Relaxed surfaces of Tb3Dy2S6 (C2/m)

Miller indices refer to the conventional cell with roughly a = 6.8 Å, b = 11.7 Å, c = 6.8 Å, beta = 109.5°. A slab's termination, or an adsorbate's site, needn't be the most stable one. Unless it was free, the lattice is the bulk crystal's, which may come from another functional.

A (10-1) slab with O added as an adsorbate (6 Dy, 1 O, 18 S and 9 Tb atoms), relaxed in RPBE with the first 22 atoms held:
34
Lattice="7.8944 0 0 0 11.8416 0 0 0 21.0012" pbc="T T F"
S 0.03 0 6.057
S 3.891 0 6.305
S 4 3.862 6.391
S 7.823 3.875 6.405
S 4 7.979 6.391
S 7.823 7.967 6.405
Dy 1.955 1.991 6.592
Tb 5.908 5.921 6.597
Dy 1.955 9.851 6.592
Tb 5.919 1.906 6.659
Tb 5.919 9.935 6.659
S 1.932 1.958 9.207
S 1.932 5.921 9.215
S 1.932 9.884 9.207
Tb 3.929 0 9.251
S 5.926 1.958 9.294
Dy 7.876 3.947 9.251
Tb 3.929 3.976 9.251
S 5.925 5.921 9.287
Tb 3.929 7.866 9.251
Dy 7.876 7.894 9.251
S 5.926 9.884 9.294
O 4.126 4.306 11.355
Tb 1.95 9.791 11.874
Dy 5.945 9.77 11.94
Tb 1.649 1.692 12.009
S 7.794 3.802 12.037
S 0.043 7.891 12.032
S 3.889 7.859 12.115
Dy 5.172 2.654 12.212
Tb 2.418 5.374 12.16
S 3.98 11.821 12.167
S 7.878 11.57 12.663
S 3.04 3.183 13.815

A (10-1) slab with O added as an adsorbate (6 Dy, 1 O, 18 S and 9 Tb atoms), relaxed in RPBE with the first 22 atoms held:
34
Lattice="7.8944 0 0 0 11.8416 0 0 0 21.0012" pbc="T T F"
S 0.03 0 6.057
S 3.891 0 6.305
S 4 3.862 6.391
S 7.823 3.875 6.405
S 4 7.979 6.391
S 7.823 7.967 6.405
Dy 1.955 1.991 6.592
Tb 5.908 5.921 6.597
Dy 1.955 9.851 6.592
Tb 5.919 1.906 6.659
Tb 5.919 9.935 6.659
S 1.932 1.958 9.207
S 1.932 5.921 9.215
S 1.932 9.884 9.207
Tb 3.929 0 9.251
S 5.926 1.958 9.294
Dy 7.876 3.947 9.251
Tb 3.929 3.976 9.251
S 5.925 5.921 9.287
Tb 3.929 7.866 9.251
Dy 7.876 7.894 9.251
S 5.926 9.884 9.294
Tb 1.909 1.839 11.859
Dy 5.883 1.983 11.932
S 7.72 7.935 11.907
S 4.076 7.967 11.915
Dy 5.923 9.938 11.892
S 0.044 3.834 12.11
S 3.818 3.798 12.128
S 3.894 11.767 12.247
Tb 1.94 6.103 12.415
S 7.815 11.807 12.653
Tb 1.925 9.422 12.782
O 1.948 7.642 13.858

A (10-1) slab with O added as an adsorbate (6 Dy, 1 O, 18 S and 9 Tb atoms), relaxed in RPBE with the first 22 atoms held:
34
Lattice="7.8944 0 0 0 11.8416 0 0 0 21.0012" pbc="T T F"
S 0.03 0 6.057
S 3.891 0 6.305
S 4 3.862 6.391
S 7.823 3.875 6.405
S 4 7.979 6.391
S 7.823 7.967 6.405
Dy 1.955 1.991 6.592
Tb 5.908 5.921 6.597
Dy 1.955 9.851 6.592
Tb 5.919 1.906 6.659
Tb 5.919 9.935 6.659
S 1.932 1.958 9.207
S 1.932 5.921 9.215
S 1.932 9.884 9.207
Tb 3.929 0 9.251
S 5.926 1.958 9.294
Dy 7.876 3.947 9.251
Tb 3.929 3.976 9.251
S 5.925 5.921 9.287
Tb 3.929 7.866 9.251
Dy 7.876 7.894 9.251
S 5.926 9.884 9.294
Tb 1.839 9.925 11.841
S 3.939 4.203 11.894
Tb 1.891 5.957 11.908
Dy 5.933 9.801 11.918
S 3.956 11.641 12.004
S 7.888 7.916 12.124
S 3.81 8.014 12.075
S 0.16 3.805 12.172
Dy 5.724 2.043 12.465
Tb 2.358 2.019 12.557
S 7.812 11.794 12.648
O 4.094 2.046 13.752

A (10-1) slab (6 Dy, 18 S and 9 Tb atoms), relaxed in RPBE with the first 22 atoms held:
33
Lattice="7.8944 0 0 0 11.8416 0 0 0 21.0012" pbc="T T F"
S 0.03 0 6.057
S 3.891 0 6.305
S 4 3.862 6.391
S 7.823 3.875 6.405
S 4 7.979 6.391
S 7.823 7.967 6.405
Dy 1.955 1.991 6.592
Tb 5.908 5.921 6.597
Dy 1.955 9.851 6.592
Tb 5.919 1.906 6.659
Tb 5.919 9.935 6.659
S 1.932 1.958 9.207
S 1.932 5.921 9.215
S 1.932 9.884 9.207
Tb 3.929 0 9.251
S 5.926 1.958 9.294
Dy 7.876 3.947 9.251
Tb 3.929 3.976 9.251
S 5.925 5.921 9.287
Tb 3.929 7.866 9.251
Dy 7.876 7.894 9.251
S 5.926 9.884 9.294
Tb 1.939 1.902 11.845
Tb 1.938 9.934 11.845
Dy 5.902 1.99 11.913
Tb 1.956 5.92 11.906
Dy 5.901 9.849 11.914
S 0.04 3.874 12.09
S 3.855 3.859 12.113
S 0.038 7.965 12.088
S 3.855 7.978 12.113
S 3.968 11.839 12.192
S 7.826 11.839 12.459

A (10-1) slab with CO added as an adsorbate (1 C, 6 Dy, 1 O, 18 S and 9 Tb atoms), relaxed in RPBE with the first 22 atoms held:
35
Lattice="7.8944 0 0 0 11.8416 0 0 0 21.0012" pbc="T T F"
S 0.03 0 6.057
S 3.891 0 6.305
S 4 3.862 6.391
S 7.823 3.875 6.405
S 4 7.979 6.391
S 7.823 7.967 6.405
Dy 1.955 1.991 6.592
Tb 5.908 5.921 6.597
Dy 1.955 9.851 6.592
Tb 5.919 1.906 6.659
Tb 5.919 9.935 6.659
S 1.932 1.958 9.207
S 1.932 5.921 9.215
S 1.932 9.884 9.207
Tb 3.929 0 9.251
S 5.926 1.958 9.294
Dy 7.876 3.947 9.251
Tb 3.929 3.976 9.251
S 5.925 5.921 9.287
Tb 3.929 7.866 9.251
Dy 7.876 7.894 9.251
S 5.926 9.884 9.294
Tb 1.939 1.9 11.849
Tb 1.939 9.943 11.849
Dy 5.908 1.99 11.914
Dy 5.908 9.854 11.914
Tb 1.962 5.922 12.008
S 3.875 3.836 12.092
S 0.027 3.85 12.072
S 0.027 7.993 12.069
S 3.876 8.007 12.089
S 3.971 0.001 12.196
S 7.831 0.001 12.454
C 1.952 5.988 14.54
O 1.951 6.041 15.692

A (10-1) slab with CO added as an adsorbate (1 C, 6 Dy, 1 O, 18 S and 9 Tb atoms), relaxed in RPBE with the first 22 atoms held:
35
Lattice="7.8944 0 0 0 11.8416 0 0 0 21.0012" pbc="T T F"
S 0.03 0 6.057
S 3.891 0 6.305
S 4 3.862 6.391
S 7.823 3.875 6.405
S 4 7.979 6.391
S 7.823 7.967 6.405
Dy 1.955 1.991 6.592
Tb 5.908 5.921 6.597
Dy 1.955 9.851 6.592
Tb 5.919 1.906 6.659
Tb 5.919 9.935 6.659
S 1.932 1.958 9.207
S 1.932 5.921 9.215
S 1.932 9.884 9.207
Tb 3.929 0 9.251
S 5.926 1.958 9.294
Dy 7.876 3.947 9.251
Tb 3.929 3.976 9.251
S 5.925 5.921 9.287
Tb 3.929 7.866 9.251
Dy 7.876 7.894 9.251
S 5.926 9.884 9.294
Tb 1.931 9.933 11.844
Tb 1.924 1.908 11.85
Tb 1.946 5.929 11.906
Dy 5.901 9.855 11.913
Dy 5.885 2.022 12.017
S 0.052 3.902 12.073
S 3.821 3.888 12.086
S 0.027 7.966 12.089
S 3.856 7.981 12.105
S 3.949 11.834 12.175
S 7.836 11.825 12.405
C 5.747 2.332 14.514
O 5.652 2.546 15.642

A (131) slab with O added as an adsorbate (6 Dy, 1 O, 18 S and 9 Tb atoms), relaxed in RPBE with the first 22 atoms held:
34
Lattice="8.8195 0 0 3.5043 10.5932 0 0 0 21.026" pbc="T T F"
S 1.761 5.296 6.089
S 5.294 7.06 6.344
S 3.416 1.822 6.419
S 7.012 3.597 6.367
S 8.837 8.76 6.418
S 3.611 10.537 6.405
Tb 9.601 2.635 6.638
Dy 4.399 4.391 6.614
Dy 2.641 7.957 6.638
Tb 6.229 9.722 6.641
Tb 7.947 6.167 6.667
S 6.145 0.871 9.204
S 4.362 4.425 9.227
Tb 0 0 9.263
Dy 3.49 1.772 9.257
S 9.699 2.688 9.27
Tb 7.042 3.513 9.264
S 7.962 6.169 9.299
Tb 5.282 7.08 9.262
S 2.625 7.905 9.256
Dy 8.834 8.821 9.269
S 6.179 9.722 9.322
O 0.26 0.062 11.377
Tb 4.082 4.483 11.869
Dy 7.988 6.139 11.94
Tb 5.924 0.929 12.059
S 3.383 1.785 12.111
S 6.819 3.588 12.13
S 9.188 8.718 12.085
Dy 9.389 2.149 12.191
S 5.209 7.021 12.185
Tb 3.129 8.974 12.471
S 10.279 4.848 12.596
S 7.869 0.565 13.987

A (131) slab with O added as an adsorbate (6 Dy, 1 O, 18 S and 9 Tb atoms), relaxed in RPBE with the first 22 atoms held:
34
Lattice="8.8195 0 0 3.5043 10.5932 0 0 0 21.026" pbc="T T F"
S 1.761 5.296 6.089
S 5.294 7.06 6.344
S 3.416 1.822 6.419
S 7.012 3.597 6.367
S 8.837 8.76 6.418
S 3.611 10.537 6.405
Tb 9.601 2.635 6.638
Dy 4.399 4.391 6.614
Dy 2.641 7.957 6.638
Tb 6.229 9.722 6.641
Tb 7.947 6.167 6.667
S 6.145 0.871 9.204
S 4.362 4.425 9.227
Tb 0 0 9.263
Dy 3.49 1.772 9.257
S 9.699 2.688 9.27
Tb 7.042 3.513 9.264
S 7.962 6.169 9.299
Tb 5.282 7.08 9.262
S 2.625 7.905 9.256
Dy 8.834 8.821 9.269
S 6.179 9.722 9.322
Tb 6.084 0.799 11.897
Dy 0.984 2.648 11.903
Tb 11.422 7.948 11.89
S 7.122 3.438 12.017
S 5.216 7.07 11.959
S 8.717 0.059 12.128
S 3.64 2.035 12.15
S 8.826 8.741 12.163
Dy 7.664 6.081 12.827
Tb 4.636 4.632 12.947
S 10.55 5.305 12.865
O 6.241 5.332 14.129

A (131) slab with O added as an adsorbate (6 Dy, 1 O, 18 S and 9 Tb atoms), relaxed in RPBE with the first 22 atoms held:
34
Lattice="8.8195 0 0 3.5043 10.5932 0 0 0 21.026" pbc="T T F"
S 1.761 5.296 6.089
S 5.294 7.06 6.344
S 3.416 1.822 6.419
S 7.012 3.597 6.367
S 8.837 8.76 6.418
S 3.611 10.537 6.405
Tb 9.601 2.635 6.638
Dy 4.399 4.391 6.614
Dy 2.641 7.957 6.638
Tb 6.229 9.722 6.641
Tb 7.947 6.167 6.667
S 6.145 0.871 9.204
S 4.362 4.425 9.227
Tb 0 0 9.263
Dy 3.49 1.772 9.257
S 9.699 2.688 9.27
Tb 7.042 3.513 9.264
S 7.962 6.169 9.299
Tb 5.282 7.08 9.262
S 2.625 7.905 9.256
Dy 8.834 8.821 9.269
S 6.179 9.722 9.322
S 3.278 1.616 11.894
Dy 0.877 2.639 11.886
Dy 7.984 6.27 11.935
Tb 2.777 7.939 11.914
S 7.242 3.678 11.98
S 8.641 0.086 12.119
S 5.304 6.83 12.148
S 8.967 8.78 12.116
Tb 5.972 1.053 12.325
Tb 4.476 4.073 12.485
S 1.767 5.267 12.57
O 5.301 2.546 13.663

A (131) slab (6 Dy, 18 S and 9 Tb atoms), relaxed in RPBE with the first 22 atoms held:
33
Lattice="8.8195 0 0 3.5043 10.5932 0 0 0 21.026" pbc="T T F"
S 1.761 5.296 6.089
S 5.294 7.06 6.344
S 3.416 1.822 6.419
S 7.012 3.597 6.367
S 8.837 8.76 6.418
S 3.611 10.537 6.405
Tb 9.601 2.635 6.638
Dy 4.399 4.391 6.614
Dy 2.641 7.957 6.638
Tb 6.229 9.722 6.641
Tb 7.947 6.167 6.667
S 6.145 0.871 9.204
S 4.362 4.425 9.227
Tb 0 0 9.263
Dy 3.49 1.772 9.257
S 9.699 2.688 9.27
Tb 7.042 3.513 9.264
S 7.962 6.169 9.299
Tb 5.282 7.08 9.262
S 2.625 7.905 9.256
Dy 8.834 8.821 9.269
S 6.179 9.722 9.322
Tb 6.092 0.871 11.887
Dy 9.679 2.637 11.889
Tb 4.374 4.425 11.856
Dy 7.928 6.202 11.912
Tb 2.724 7.959 11.889
S 8.71 0.056 12.123
S 3.488 1.832 12.109
S 8.909 8.772 12.106
S 7.03 3.532 12.182
S 5.312 6.99 12.163
S 10.563 5.294 12.441

A (131) slab with CO added as an adsorbate (1 C, 6 Dy, 1 O, 18 S and 9 Tb atoms), relaxed in RPBE with the first 22 atoms held:
35
Lattice="8.8195 0 0 3.5043 10.5932 0 0 0 21.026" pbc="T T F"
S 1.761 5.296 6.089
S 5.294 7.06 6.344
S 3.416 1.822 6.419
S 7.012 3.597 6.367
S 8.837 8.76 6.418
S 3.611 10.537 6.405
Tb 9.601 2.635 6.638
Dy 4.399 4.391 6.614
Dy 2.641 7.957 6.638
Tb 6.229 9.722 6.641
Tb 7.947 6.167 6.667
S 6.145 0.871 9.204
S 4.362 4.425 9.227
Tb 0 0 9.263
Dy 3.49 1.772 9.257
S 9.699 2.688 9.27
Tb 7.042 3.513 9.264
S 7.962 6.169 9.299
Tb 5.282 7.08 9.262
S 2.625 7.905 9.256
Dy 8.834 8.821 9.269
S 6.179 9.722 9.322
Tb 6.088 0.87 11.888
Dy 9.678 2.638 11.89
Tb 4.358 4.421 11.858
Tb 2.705 7.963 11.89
Dy 7.894 6.22 12.014
S 8.71 0.059 12.115
S 3.485 1.83 12.106
S 5.266 6.998 12.134
S 8.905 8.803 12.092
S 7.018 3.514 12.165
S 1.758 5.287 12.4
C 7.673 6.339 14.519
O 7.507 6.431 15.656

A (131) slab with CO added as an adsorbate (1 C, 6 Dy, 1 O, 18 S and 9 Tb atoms), relaxed in RPBE with the first 22 atoms held:
35
Lattice="8.8195 0 0 3.5043 10.5932 0 0 0 21.026" pbc="T T F"
S 1.761 5.296 6.089
S 5.294 7.06 6.344
S 3.416 1.822 6.419
S 7.012 3.597 6.367
S 8.837 8.76 6.418
S 3.611 10.537 6.405
Tb 9.601 2.635 6.638
Dy 4.399 4.391 6.614
Dy 2.641 7.957 6.638
Tb 6.229 9.722 6.641
Tb 7.947 6.167 6.667
S 6.145 0.871 9.204
S 4.362 4.425 9.227
Tb 0 0 9.263
Dy 3.49 1.772 9.257
S 9.699 2.688 9.27
Tb 7.042 3.513 9.264
S 7.962 6.169 9.299
Tb 5.282 7.08 9.262
S 2.625 7.905 9.256
Dy 8.834 8.821 9.269
S 6.179 9.722 9.322
Tb 6.083 0.874 11.89
Dy 9.684 2.651 11.889
Tb 4.372 4.43 11.858
Dy 7.946 6.213 11.915
Tb 2.746 7.997 11.987
S 8.716 0.101 12.103
S 3.489 1.837 12.108
S 5.342 6.983 12.146
S 8.883 8.791 12.08
S 7.029 3.539 12.179
S 10.559 5.275 12.41
C 2.846 8.16 14.515
O 2.933 8.279 15.657

A (10-1) slab with N added as an adsorbate (6 Dy, 1 N, 18 S and 9 Tb atoms), relaxed in RPBE with the first 22 atoms held:
34
Lattice="7.8944 0 0 0 11.8416 0 0 0 21.0012" pbc="T T F"
S 0.03 0 6.057
S 3.891 0 6.305
S 4 3.862 6.391
S 7.823 3.875 6.405
S 4 7.979 6.391
S 7.823 7.967 6.405
Dy 1.955 1.991 6.592
Tb 5.908 5.921 6.597
Dy 1.955 9.851 6.592
Tb 5.919 1.906 6.659
Tb 5.919 9.935 6.659
S 1.932 1.958 9.207
S 1.932 5.921 9.215
S 1.932 9.884 9.207
Tb 3.929 0 9.251
S 5.926 1.958 9.294
Dy 7.876 3.947 9.251
Tb 3.929 3.976 9.251
S 5.925 5.921 9.287
Tb 3.929 7.866 9.251
Dy 7.876 7.894 9.251
S 5.926 9.884 9.294
Tb 1.898 1.806 11.863
S 7.851 8.028 11.918
S 4.01 8.054 11.93
Dy 5.953 9.918 11.92
Dy 5.891 2.001 11.97
S 0.04 3.801 12.078
S 3.818 3.751 12.111
S 3.947 11.802 12.211
Tb 1.966 6.115 12.612
S 7.746 0.042 12.736
Tb 1.949 9.342 13.243
N 1.978 7.51 14.135

A (10-1) slab with N added as an adsorbate (6 Dy, 1 N, 18 S and 9 Tb atoms), relaxed in RPBE with the first 22 atoms held:
34
Lattice="7.8944 0 0 0 11.8416 0 0 0 21.0012" pbc="T T F"
S 0.03 0 6.057
S 3.891 0 6.305
S 4 3.862 6.391
S 7.823 3.875 6.405
S 4 7.979 6.391
S 7.823 7.967 6.405
Dy 1.955 1.991 6.592
Tb 5.908 5.921 6.597
Dy 1.955 9.851 6.592
Tb 5.919 1.906 6.659
Tb 5.919 9.935 6.659
S 1.932 1.958 9.207
S 1.932 5.921 9.215
S 1.932 9.884 9.207
Tb 3.929 0 9.251
S 5.926 1.958 9.294
Dy 7.876 3.947 9.251
Tb 3.929 3.976 9.251
S 5.925 5.921 9.287
Tb 3.929 7.866 9.251
Dy 7.876 7.894 9.251
S 5.926 9.884 9.294
Dy 5.863 2.121 11.912
Tb 1.937 5.921 11.91
Dy 5.864 9.721 11.912
Tb 1.922 1.836 11.953
Tb 1.924 10.005 11.953
S 4.147 0 12.095
S 0.055 3.878 12.097
S 3.82 3.876 12.123
S 0.055 7.964 12.097
S 3.82 7.965 12.123
S 7.471 0 12.749
N 1.293 -0.001 13.044

A (10-1) slab with N added as an adsorbate (6 Dy, 1 N, 18 S and 9 Tb atoms), relaxed in RPBE with the first 22 atoms held:
34
Lattice="7.8944 0 0 0 11.8416 0 0 0 21.0012" pbc="T T F"
S 0.03 0 6.057
S 3.891 0 6.305
S 4 3.862 6.391
S 7.823 3.875 6.405
S 4 7.979 6.391
S 7.823 7.967 6.405
Dy 1.955 1.991 6.592
Tb 5.908 5.921 6.597
Dy 1.955 9.851 6.592
Tb 5.919 1.906 6.659
Tb 5.919 9.935 6.659
S 1.932 1.958 9.207
S 1.932 5.921 9.215
S 1.932 9.884 9.207
Tb 3.929 0 9.251
S 5.926 1.958 9.294
Dy 7.876 3.947 9.251
Tb 3.929 3.976 9.251
S 5.925 5.921 9.287
Tb 3.929 7.866 9.251
Dy 7.876 7.894 9.251
S 5.926 9.884 9.294
S 3.872 4.058 11.915
Tb 1.901 5.918 11.937
Tb 1.847 9.981 11.868
Dy 5.924 9.859 11.952
S 3.949 11.791 12.002
S 0.01 7.954 12.085
S 3.806 8.055 12.085
S 0.155 3.873 12.163
S 7.8 11.707 12.826
Dy 5.627 2.09 12.92
Tb 2.307 2.016 13.033
N 4.023 2.07 14.182

A (10-1) slab with N added as an adsorbate (6 Dy, 1 N, 18 S and 9 Tb atoms), relaxed in RPBE with the first 22 atoms held:
34
Lattice="7.8944 0 0 0 11.8416 0 0 0 21.0012" pbc="T T F"
S 0.03 0 6.057
S 3.891 0 6.305
S 4 3.862 6.391
S 7.823 3.875 6.405
S 4 7.979 6.391
S 7.823 7.967 6.405
Dy 1.955 1.991 6.592
Tb 5.908 5.921 6.597
Dy 1.955 9.851 6.592
Tb 5.919 1.906 6.659
Tb 5.919 9.935 6.659
S 1.932 1.958 9.207
S 1.932 5.921 9.215
S 1.932 9.884 9.207
Tb 3.929 0 9.251
S 5.926 1.958 9.294
Dy 7.876 3.947 9.251
Tb 3.929 3.976 9.251
S 5.925 5.921 9.287
Tb 3.929 7.866 9.251
Dy 7.876 7.894 9.251
S 5.926 9.884 9.294
N 0.19 3.706 11.504
Tb 1.935 9.963 11.834
Tb 1.856 2.013 11.898
Dy 6.062 2.215 11.933
Tb 1.717 5.768 11.931
Dy 5.854 9.873 11.903
S 3.841 3.933 12.075
S 0.005 7.983 12.097
S 3.788 7.978 12.087
S 3.98 0.09 12.19
S 7.798 0.036 12.376
S 0.169 3.769 13.283

A (131) slab with N added as an adsorbate (6 Dy, 1 N, 18 S and 9 Tb atoms), relaxed in RPBE with the first 22 atoms held:
34
Lattice="8.8195 0 0 3.5043 10.5932 0 0 0 21.026" pbc="T T F"
S 1.761 5.296 6.089
S 5.294 7.06 6.344
S 3.416 1.822 6.419
S 7.012 3.597 6.367
S 8.837 8.76 6.418
S 3.611 10.537 6.405
Tb 9.601 2.635 6.638
Dy 4.399 4.391 6.614
Dy 2.641 7.957 6.638
Tb 6.229 9.722 6.641
Tb 7.947 6.167 6.667
S 6.145 0.871 9.204
S 4.362 4.425 9.227
Tb 0 0 9.263
Dy 3.49 1.772 9.257
S 9.699 2.688 9.27
Tb 7.042 3.513 9.264
S 7.962 6.169 9.299
Tb 5.282 7.08 9.262
S 2.625 7.905 9.256
Dy 8.834 8.821 9.269
S 6.179 9.722 9.322
N 8.514 0.106 11.54
Tb 6.203 0.817 11.931
Dy 0.83 2.388 11.924
Tb 4.301 4.404 11.863
Dy 8.004 6.15 11.913
Tb 2.932 8.317 11.91
S 3.529 1.767 12.094
S 9.029 8.721 12.089
S 7.032 3.498 12.155
S 5.342 6.951 12.176
S 1.697 5.106 12.446
S 8.542 0.162 13.328
